Relaxed structures: P3112 V6C5(0001) on P63/mmc C(0001)

3 cells of V6C5(0001) on 13 of C(0001), with [01-10] along [7-5-20]; the film is strained by +0.8% and +0.8% in the plane and −0.3% along its normal. The learned potential PET-MAD placed the film on the substrate, for up to three pairs of terminations. DFT then relaxed up to 6 Å on each side of the interface, with the rest of the substrate held and the rest of the film rigid, and the same atoms of each slab alone.

The interface (149 C and 54 V atoms), relaxed in r2SCAN+rVV10:
203
Lattice="-2.456 8.5078 0 -6.14 -6.3809 0 0 0 40.96" pbc="T T F"
C -6.159 -4.967 6.775
C -4.931 -4.259 6.775
C -4.931 -2.84 6.775
C -6.159 -2.132 6.775
C -3.703 -2.132 6.775
C -6.159 -0.713 6.775
C -3.703 -0.713 6.775
C -1.247 -0.713 6.775
C -7.387 -0.005 6.775
C -4.931 -0.005 6.775
C -2.475 -0.005 6.775
C -0.019 -0.005 6.775
C -7.387 1.413 6.775
C -4.931 1.413 6.775
C -2.475 1.413 6.775
C -6.159 2.122 6.775
C -3.703 2.122 6.775
C -1.247 2.122 6.775
C -6.159 3.54 6.775
C -3.703 3.54 6.775
C -1.247 3.54 6.775
C -4.931 4.249 6.775
C -2.475 4.249 6.775
C -4.931 5.667 6.775
C -2.475 5.667 6.775
C -3.703 6.376 6.775
C -4.918 -4.256 10.278
C -6.146 -3.547 10.279
C -3.69 -3.547 10.279
C -6.146 -2.129 10.278
C -3.69 -2.129 10.278
C -7.374 -1.42 10.279
C -4.918 -1.42 10.279
C -2.462 -1.42 10.279
C -7.374 -0.002 10.278
C -4.918 -0.002 10.278
C -2.462 -0.002 10.278
C -0.006 -0.002 10.278
C -6.146 0.707 10.279
C -3.69 0.707 10.279
C -1.234 0.707 10.279
C -6.146 2.125 10.278
C -3.69 2.125 10.278
C -1.234 2.125 10.278
C -7.374 2.834 10.279
C -4.918 2.834 10.279
C -2.462 2.834 10.279
C -4.918 4.252 10.278
C -2.462 4.252 10.278
C -3.69 4.961 10.279
C -3.69 6.379 10.278
C -2.462 7.088 10.279
C -6.004 -5.064 13.605
C -4.777 -4.358 13.607
C -4.777 -2.937 13.607
C -6.005 -2.23 13.607
C -3.55 -2.23 13.606
C -6.005 -0.81 13.607
C -3.55 -0.809 13.607
C -1.094 -0.81 13.606
C -7.232 -0.104 13.607
C -4.778 -0.103 13.607
C -2.322 -0.104 13.609
C -7.233 1.316 13.606
C -4.777 1.318 13.606
C -2.32 1.318 13.607
C -8.461 2.023 13.607
C -6.006 2.023 13.607
C -3.549 2.023 13.608
C -1.091 2.023 13.608
C -6.006 3.444 13.606
C -3.549 3.445 13.605
C -1.092 3.444 13.606
C -2.32 4.15 13.608
C -4.778 4.15 13.607
C -4.778 5.571 13.607
C -2.32 5.571 13.607
C -3.549 6.277 13.606
C -6.099 -6.339 16.931
C -3.643 -3.505 16.948
C -6.1 -2.085 16.949
C -3.644 -2.084 16.938
C -7.328 -1.379 16.947
C -4.872 -1.379 16.938
C -2.416 -1.379 16.938
C -7.329 0.043 16.944
C -4.872 0.041 16.944
C -2.415 0.042 16.948
C -3.644 0.749 16.948
C -1.187 0.747 16.941
C -6.099 2.17 16.941
C -3.643 2.17 16.94
C -1.189 2.168 16.948
C -7.327 2.874 16.937
C -4.872 2.876 16.944
C -2.415 2.875 16.936
C -4.871 4.298 16.941
C -2.416 4.295 16.936
C -3.643 5.001 16.933
C -3.643 6.423 16.934
C -2.416 7.129 16.932
C -4.871 -4.213 16.95
C -6.1 -3.506 16.954
C -6.099 0.748 16.951
C -4.386 -1.456 19.885
C -8.07 2.089 19.885
C -3.152 3.505 19.887
V -3.245 -2.544 20.941
V -5.899 -1.877 20.944
V -0.987 -0.457 20.945
V -6.928 1.002 20.938
V -2.014 2.419 20.943
V -4.669 3.087 20.942
V -5.22 -4.875 21.047
V -3.992 0.087 21.046
V -2.763 5.05 21.048
C -4.792 -3.111 22.053
C -2.753 -0.987 22.06
C -5.596 -0.28 22.067
C -0.683 1.138 22.069
C -3.564 1.851 22.053
C -6.435 2.558 22.058
C -1.524 3.976 22.062
C -4.368 4.683 22.067
C -2.335 6.815 22.052
V -6.519 -3.505 23.217
V -7.125 -0.72 23.233
V -2.214 0.698 23.234
V -5.292 1.459 23.215
V -5.897 4.243 23.233
V -4.064 6.421 23.216
V -4.415 -1.595 23.279
V -8.099 1.949 23.278
V -3.187 3.368 23.279
C -3.147 -2.655 24.456
C -6.013 -1.938 24.459
C -1.101 -0.52 24.458
C -6.83 0.89 24.456
C -1.919 2.308 24.457
C -4.786 3.025 24.458
V -4.756 -2.97 25.669
V -2.639 -1.108 25.653
V -3.528 1.992 25.669
V -6.323 2.437 25.653
V -1.411 3.855 25.653
V -2.3 6.955 25.669
V -5.742 -0.314 25.753
V -0.83 1.104 25.753
V -4.513 4.649 25.753
C -6.423 -3.612 26.831
C -4.402 -1.442 26.833
C -7.257 -0.754 26.829
C -2.345 0.663 26.829
C -5.195 1.351 26.831
C -8.086 2.103 26.833
C -3.174 3.521 26.833
C -6.029 4.208 26.829
C -3.967 6.314 26.831
V -5.087 -4.731 27.912
V -3.859 0.232 27.912
V -2.631 5.194 27.912
V -3.269 -2.53 27.995
V -6.083 -2.081 28.009
V -1.171 -0.663 28.009
V -6.953 1.015 27.995
V -2.041 2.433 27.995
V -4.855 2.882 28.009
C -4.814 -3.116 29.204
C -2.772 -0.994 29.208
C -3.586 1.847 29.204
C -6.456 2.551 29.208
C -1.544 3.969 29.208
C -2.358 6.809 29.204
V -6.405 -3.474 30.444
V -4.305 -1.538 30.442
V -7.385 -0.786 30.354
V -2.473 0.632 30.354
V -5.177 1.489 30.444
V -7.989 2.007 30.442
V -3.077 3.425 30.442
V -6.157 4.177 30.354
V -3.949 6.451 30.444
C -5.213 -4.768 31.599
C -3.155 -2.637 31.586
C -6.018 -1.932 31.585
C -1.106 -0.514 31.585
C -3.985 0.195 31.599
C -6.839 0.908 31.586
C -1.927 2.326 31.586
C -4.79 3.031 31.585
C -2.757 5.158 31.599
V -5.73 -0.311 32.582
V -0.818 1.107 32.582
V -4.502 4.652 32.582
V -4.681 -3.211 32.688
V -2.705 -0.835 32.687
V -3.453 1.752 32.688
V -6.389 2.71 32.687
V -1.477 4.128 32.687
V -2.225 6.715 32.688
C -7.21 -0.742 33.783
C -2.298 0.676 33.783
C -5.982 4.221 33.783

The strained slab of P3112 V6C5(0001) alone (45 C and 54 V atoms), relaxed in r2SCAN+rVV10:
99
Lattice="-2.456 8.5078 0 -6.14 -6.3809 0 0 0 28" pbc="T T F"
C -4.378 -1.472 7.05
C -8.062 2.073 7.05
C -3.15 3.491 7.05
V -3.242 -2.562 8.11
V -5.892 -1.893 8.112
V -0.98 -0.475 8.112
V -6.926 0.983 8.11
V -2.014 2.401 8.11
V -4.664 3.07 8.112
V -5.215 -4.894 8.219
V -3.987 0.069 8.219
V -2.759 5.032 8.219
C -4.788 -3.129 9.222
C -2.747 -1.006 9.228
C -5.592 -0.298 9.236
C -0.68 1.12 9.236
C -3.56 1.834 9.222
C -6.431 2.539 9.228
C -1.519 3.957 9.228
C -4.364 4.665 9.236
C -2.332 6.797 9.222
V -6.515 -3.523 10.385
V -4.41 -1.613 10.449
V -7.121 -0.739 10.403
V -2.209 0.679 10.403
V -5.287 1.44 10.385
V -8.095 1.932 10.449
V -3.183 3.35 10.449
V -5.893 4.224 10.403
V -4.059 6.403 10.385
C -3.142 -2.673 11.626
C -6.009 -1.956 11.628
C -1.097 -0.538 11.628
C -6.826 0.871 11.626
C -1.914 2.289 11.626
C -4.781 3.007 11.628
V -4.751 -2.989 12.839
V -2.634 -1.126 12.823
V -3.523 1.974 12.839
V -6.318 2.419 12.823
V -1.406 3.837 12.823
V -2.295 6.937 12.839
V -5.737 -0.332 12.923
V -0.825 1.086 12.923
V -4.509 4.631 12.923
C -6.418 -3.63 14.001
C -4.398 -1.46 14.003
C -7.252 -0.773 13.999
C -2.34 0.645 13.999
C -5.19 1.333 14.001
C -8.082 2.085 14.003
C -3.17 3.503 14.003
C -6.024 4.19 13.999
C -3.962 6.296 14.001
V -5.082 -4.75 15.082
V -3.854 0.213 15.082
V -2.626 5.176 15.082
V -3.264 -2.548 15.165
V -6.078 -2.099 15.179
V -1.166 -0.681 15.179
V -6.948 0.997 15.165
V -2.036 2.415 15.165
V -4.85 2.864 15.179
C -4.81 -3.134 16.374
C -2.767 -1.012 16.378
C -3.582 1.828 16.374
C -6.451 2.533 16.378
C -1.539 3.951 16.378
C -2.353 6.791 16.374
V -7.381 -0.805 17.524
V -2.469 0.613 17.524
V -6.152 4.158 17.524
V -6.4 -3.493 17.614
V -4.3 -1.556 17.612
V -5.172 1.47 17.614
V -7.984 1.989 17.612
V -3.072 3.407 17.612
V -3.944 6.433 17.614
C -5.209 -4.786 18.77
C -3.15 -2.655 18.756
C -6.014 -1.95 18.755
C -1.102 -0.532 18.755
C -3.981 0.177 18.77
C -6.834 0.89 18.756
C -1.922 2.308 18.756
C -4.786 3.013 18.755
C -2.753 5.14 18.77
V -5.725 -0.33 19.752
V -0.813 1.089 19.752
V -4.497 4.633 19.752
V -4.676 -3.229 19.858
V -2.701 -0.853 19.857
V -3.448 1.734 19.858
V -6.385 2.692 19.857
V -1.473 4.11 19.857
V -2.22 6.697 19.858
C -7.205 -0.76 20.953
C -2.293 0.658 20.953
C -5.977 4.203 20.953
